Relaxed point defects in Zr2MnFeSi2 (Pmc21)

Each is one defect in a periodic cell, named by the atoms that it adds and removes. Nearby atoms may have rearranged, and its site needn't be the most stable one. Unless it was free, the lattice is the bulk crystal's, which may come from another functional.

One Zr vacancy (Fe16Mn16Si32Zr31, net moment 1 μB), relaxed in r2SCAN:
95
Lattice="-7.3453 0 6.6268 0 0 13.2536 0 15.5016 26.5072" pbc="T T T"
Zr -5.509 0.573 6.333
Zr -1.875 0.568 6.34
Zr 0 3.279 6.772
Si -7.34 0.992 8.319
Si -3.678 0.992 8.319
Fe -1.833 2.415 8.972
Zr -0.01 4.462 10.09
Mn -7.307 1.474 10.774
Mn -3.711 1.474 10.774
Si -1.838 2.923 11.42
Si -5.509 2.988 11.393
Si -0.001 6.758 11.628
Fe -1.836 5.322 12.276
Zr -1.798 0.568 12.967
Zr -3.673 3.279 13.398
Mn -3.669 6.262 14.06
Si -5.509 4.79 14.74
Si -1.833 4.808 14.714
Si -7.328 0.979 14.9
Si -3.69 0.979 14.9
Fe -5.509 2.389 15.576
Fe -1.839 2.415 15.599
Zr -1.837 7.173 16.271
Zr -3.663 4.462 16.717
Zr -0.014 4.465 16.702
Mn -7.344 1.478 17.36
Mn -3.674 1.478 17.36
Mn -0.003 9.227 17.374
Si -5.509 2.939 18.034
Si -1.834 2.923 18.046
Si -3.671 6.758 18.255
Si -0.008 6.762 18.255
Fe -5.509 5.33 18.902
Fe -1.836 5.322 18.903
Zr -5.509 8.324 19.586
Zr -1.839 8.325 19.588
Zr -7.338 3.28 20.02
Zr -3.68 3.28 20.02
Zr -0.006 11.037 20.025
Mn -7.343 6.274 20.685
Mn -3.675 6.274 20.685
Mn -0.003 6.262 20.687
Si -5.509 4.812 21.345
Si -1.84 4.808 21.341
Si -7.345 8.739 21.569
Si -3.673 8.739 21.569
Si -0.002 8.737 21.568
Fe -5.509 2.416 22.234
Fe -1.835 10.173 22.216
Zr -5.509 7.171 22.903
Zr -1.836 7.173 22.898
Zr -3.658 4.465 23.328
Zr 0 12.217 23.33
Mn -3.67 9.227 24.001
Mn 0 9.223 23.998
Si -5.509 10.68 24.661
Si -1.833 10.688 24.659
Si -3.665 6.762 24.882
Fe -5.509 5.309 25.527
Fe -1.84 13.082 25.523
Zr -5.509 8.317 26.217
Zr -1.834 8.325 26.214
Zr -3.667 11.037 26.652
Si -5.509 12.575 27.959
Si -1.83 12.572 27.975
Si -3.671 8.737 28.194
Fe -5.509 10.167 28.84
Fe -1.838 10.173 28.843
Zr -5.509 7.169 29.527
Zr -1.832 14.936 29.537
Zr -3.673 12.217 29.957
Zr 0 12.225 29.973
Mn -3.673 9.223 30.625
Si -5.509 10.687 31.287
Si -1.84 10.688 31.286
Si -7.337 14.502 31.508
Si -3.681 14.502 31.508
Fe -5.509 13.079 32.162
Fe -1.833 13.082 32.15
Zr -7.344 11.036 33.278
Zr -3.674 11.036 33.278
Mn -7.335 14.031 33.949
Mn -3.683 14.031 33.949
Si -5.509 12.56 34.608
Si -1.842 12.572 34.602
Fe -5.509 10.17 35.474
Zr -5.509 14.915 36.153
Zr -1.84 14.936 36.164
Zr -3.672 12.225 36.599
Si -7.328 14.542 38.169
Si -3.69 14.542 38.169
Fe -5.509 13.112 38.755
Mn -7.342 14.049 40.563
Mn -3.676 14.049 40.563
Zr -5.509 14.938 42.768

One Mn vacancy (Fe16Mn15Si32Zr32, net moment 2.6 μB), relaxed in r2SCAN:
95
Lattice="-7.3453 0 6.6268 0 0 13.2536 0 15.5016 26.5072" pbc="T T T"
Mn 0 1.476 4.119
Zr -5.511 0.588 6.332
Zr -1.835 0.573 6.336
Zr 0 3.282 6.776
Si -3.672 0.991 8.311
Si 0 0.99 8.318
Fe -1.842 2.421 8.959
Zr 0 4.467 10.085
Mn -3.669 1.475 10.744
Mn 0 1.485 10.748
Si -5.507 2.93 11.418
Si -1.845 2.948 11.39
Si 0 6.72 11.649
Fe -1.878 5.331 12.279
Zr -5.51 0.573 12.963
Zr -1.834 0.588 12.959
Zr -3.665 3.298 13.404
Zr 0 3.306 13.382
Mn -3.673 6.265 14.055
Si -5.508 4.815 14.725
Si -1.772 4.879 14.694
Si -3.674 0.991 14.937
Si 0 1.005 14.941
Fe -5.503 2.421 15.586
Fe -1.846 2.421 15.595
Zr -1.832 7.196 16.262
Zr 0 4.447 16.73
Zr -3.631 4.456 16.667
Mn -3.676 1.475 17.37
Mn 0 9.236 17.405
Si -5.5 2.948 18.017
Si -1.838 2.93 18.044
Si 0 6.755 18.238
Si -3.65 6.76 18.251
Fe -5.468 5.331 18.906
Fe -1.832 5.328 18.907
Zr -5.536 8.279 19.619
Zr -1.83 8.321 19.588
Zr -3.68 3.298 20.031
Zr 0 11.03 20.031
Mn -3.672 6.265 20.682
Mn 0 6.271 20.681
Si -5.573 4.879 21.321
Si -1.837 4.815 21.351
Si -3.668 8.729 21.567
Si 0 8.729 21.575
Fe -5.499 2.421 22.222
Fe -1.838 10.161 22.223
Zr -5.514 7.196 22.889
Zr -1.841 7.164 22.908
Zr -3.715 4.456 23.294
Zr 0 12.207 23.344
Mn -3.673 9.212 24.004
Mn 0 9.206 24.01
Si -5.501 10.692 24.673
Si -1.838 10.661 24.672
Si -3.696 6.76 24.878
Si 0 14.514 24.884
Fe -5.514 5.328 25.534
Fe -1.836 13.077 25.535
Zr -5.515 8.321 26.215
Zr -1.809 8.279 26.246
Zr 0 11.053 26.643
Zr -3.667 11.028 26.659
Mn -3.674 14.028 27.316
Mn 0 14.03 27.316
Si -5.509 12.563 27.977
Si -1.841 12.569 27.982
Si -3.678 8.729 28.194
Si 0 8.829 28.238
Fe -5.508 10.161 28.85
Fe -1.87 10.188 28.86
Zr -5.504 7.164 29.535
Zr -1.838 14.932 29.529
Zr -3.682 12.216 29.971
Zr 0 12.211 29.967
Mn -3.672 9.212 30.631
Si -5.507 10.661 31.299
Si -1.844 10.692 31.3
Si -3.676 14.515 31.512
Si 0 14.509 31.509
Fe -5.509 13.077 32.162
Fe -1.84 13.083 32.163
Zr -3.678 11.028 33.286
Mn -3.672 14.028 33.943
Mn 0 14.023 33.942
Si -5.504 12.569 34.609
Si -1.836 12.563 34.604
Fe -5.475 10.188 35.487
Zr -5.508 14.932 36.156
Zr -1.836 14.925 36.155
Zr -3.663 12.216 36.598
Si -3.669 14.515 38.139
Fe -5.505 13.083 38.789
Zr -5.509 14.925 42.782

One Fe vacancy (Fe15Mn16Si32Zr32, net moment 2 μB), relaxed in r2SCAN:
95
Lattice="-7.3453 0 6.6268 0 0 13.2536 0 15.5016 26.5072" pbc="T T T"
Mn -0.029 1.454 4.112
Zr -5.509 0.578 6.333
Zr -1.834 0.58 6.333
Si -3.667 0.986 8.311
Si -0.003 1.01 8.311
Fe -1.839 2.431 8.962
Zr -0.007 4.472 10.096
Mn -3.644 1.454 10.739
Mn -0.001 1.48 10.747
Si -5.509 2.859 11.371
Si -1.831 2.939 11.418
Fe -1.825 5.331 12.281
Zr -5.509 0.563 12.961
Zr -1.839 0.58 12.96
Zr -7.329 3.31 13.382
Zr -3.689 3.31 13.382
Mn -3.634 6.28 14.087
Mn -0.01 6.279 14.065
Si -5.509 4.82 14.746
Si -1.827 4.803 14.726
Si -3.67 1.01 14.938
Si -0.005 0.986 14.938
Si -0.004 8.735 14.944
Fe -5.509 2.422 15.595
Fe -1.833 2.431 15.588
Zr -1.828 7.18 16.296
Zr -0.016 4.437 16.702
Zr -3.666 4.472 16.723
Mn -3.672 1.48 17.374
Mn -0.011 9.234 17.377
Si -5.509 2.938 18.036
Si -1.842 2.939 18.044
Si -7.341 6.761 18.26
Si -3.677 6.761 18.26
Fe -5.509 5.335 18.918
Fe -1.848 5.331 18.908
Zr -5.509 8.326 19.592
Zr -1.837 8.326 19.584
Zr -7.339 3.287 20.027
Zr -3.679 3.287 20.027
Mn -3.663 6.279 20.692
Mn -0.039 6.28 20.714
Si -5.509 4.828 21.367
Si -1.845 4.803 21.352
Si -3.669 8.735 21.57
Si -0.007 8.746 21.576
Fe -5.509 2.415 22.199
Fe -1.838 10.173 22.223
Zr -5.509 7.19 22.918
Zr -1.845 7.18 22.923
Zr -3.656 4.437 23.329
Mn -3.662 9.234 24.004
Si -5.509 10.686 24.662
Si -1.83 10.695 24.667
Si -7.328 6.738 24.902
Si -3.69 6.738 24.902
Fe -1.831 13.084 25.534
Zr -5.509 8.319 26.215
Zr -1.836 8.326 26.211
Zr -7.341 11.03 26.649
Zr -3.677 11.03 26.649
Mn -3.669 14.029 27.313
Mn -0.002 14.025 27.314
Si -5.509 12.57 27.973
Si -1.838 12.562 27.976
Si -3.666 8.746 28.203
Fe -5.509 10.17 28.846
Fe -1.835 10.173 28.85
Zr -5.509 7.179 29.525
Zr -1.843 14.926 29.525
Zr -7.343 12.22 29.964
Zr -3.675 12.22 29.964
Zr -0.002 12.217 29.968
Mn -7.343 9.228 30.633
Mn -3.675 9.228 30.633
Si -5.509 10.689 31.291
Si -1.843 10.695 31.293
Si -7.343 14.515 31.509
Si -3.675 14.515 31.509
Si -0.006 14.51 31.508
Fe -5.509 13.084 32.16
Fe -1.842 13.084 32.161
Zr -7.344 11.034 33.281
Zr -3.673 11.034 33.281
Mn -3.67 14.025 33.94
Mn -0.004 14.029 33.94
Si -5.509 12.567 34.604
Si -1.835 12.562 34.602
Fe -5.509 10.162 35.473
Zr -5.509 14.93 36.157
Zr -1.829 14.926 36.152
Zr -3.67 12.217 36.594
Si -3.666 14.51 38.134
Fe -5.509 13.084 38.785
Zr -5.509 14.936 42.777

One Si vacancy (Fe16Mn16Si31Zr32, net moment 0.5 μB), relaxed in r2SCAN:
95
Lattice="-7.3453 0 6.6268 0 0 13.2536 0 15.5016 26.5072" pbc="T T T"
Mn -0.018 1.484 4.13
Zr -5.509 0.582 6.334
Zr -1.849 0.593 6.334
Zr -0.017 3.299 6.769
Si -3.678 0.996 8.316
Si -0.005 1.002 8.313
Fe -1.852 2.432 8.962
Zr -0.006 4.47 10.041
Mn -0.015 1.477 10.744
Mn -3.655 1.484 10.756
Si -5.509 2.938 11.428
Si -1.819 2.967 11.404
Fe -1.815 5.329 12.259
Zr -5.509 0.576 12.965
Zr -1.823 0.593 12.96
Zr -3.656 3.299 13.395
Mn -3.647 6.269 14.051
Si -5.509 4.826 14.692
Si -1.767 4.834 14.709
Si -3.667 1.002 14.939
Fe -5.509 2.428 15.57
Fe -1.82 2.432 15.589
Zr -1.817 7.173 16.268
Zr -3.667 4.47 16.667
Mn -3.658 1.477 17.37
Si -5.509 2.92 17.982
Si -1.854 2.967 18.031
Si -7.337 6.773 18.227
Si -3.681 6.773 18.227
Si -0.005 6.752 18.264
Fe -5.509 5.3 18.77
Fe -1.857 5.329 18.886
Zr -5.509 8.337 19.573
Zr -1.862 8.305 19.59
Zr -7.258 3.322 20.018
Zr -3.76 3.322 20.018
Zr -0.004 11.031 20.028
Mn -7.103 6.204 20.711
Mn -3.915 6.204 20.711
Mn -0.026 6.269 20.678
Si -1.906 4.834 21.336
Si -7.34 0.996 21.57
Si -0.015 8.73 21.558
Si -3.688 8.758 21.575
Fe -1.837 10.17 22.221
Fe -5.509 2.388 22.27
Zr -5.509 7.219 22.949
Zr -1.856 7.173 22.894
Zr -7.304 4.448 23.329
Zr -3.714 4.448 23.329
Zr -0.003 12.224 23.339
Mn -7.342 9.223 24.006
Mn -3.676 9.223 24.006
Mn -0.005 9.237 23.985
Si -5.509 10.69 24.667
Si -1.839 10.683 24.668
Si -3.668 6.752 24.891
Si -0.001 14.521 24.88
Fe -5.509 5.325 25.506
Fe -1.836 13.086 25.532
Zr -5.509 8.32 26.219
Zr -1.811 8.305 26.217
Zr -3.669 11.031 26.655
Mn -3.667 14.032 27.314
Mn -0.003 14.029 27.311
Si -5.509 12.569 27.975
Si -1.835 12.565 27.976
Si -3.658 8.73 28.185
Fe -5.509 10.163 28.839
Fe -1.836 10.17 28.848
Zr -5.509 7.181 29.497
Zr -1.835 14.931 29.524
Zr -3.669 12.224 29.966
Zr 0 12.221 29.969
Mn -3.668 9.237 30.612
Si -5.509 10.694 31.281
Si -1.834 10.683 31.295
Si -3.671 14.521 31.507
Si -0.006 14.52 31.513
Fe -5.509 13.091 32.158
Fe -1.837 13.086 32.159
Zr -7.342 11.041 33.276
Zr -3.676 11.041 33.276
Mn -3.67 14.029 33.937
Mn -0.005 14.032 33.941
Si -5.509 12.571 34.605
Si -1.838 12.565 34.603
Si -7.33 8.758 34.829
Fe -5.509 10.192 35.477
Zr -5.509 14.92 36.163
Zr -1.838 14.931 36.151
Zr -3.672 12.221 36.595
Si -3.667 14.52 38.14
Fe -5.509 13.088 38.787
Zr -5.509 14.938 42.78
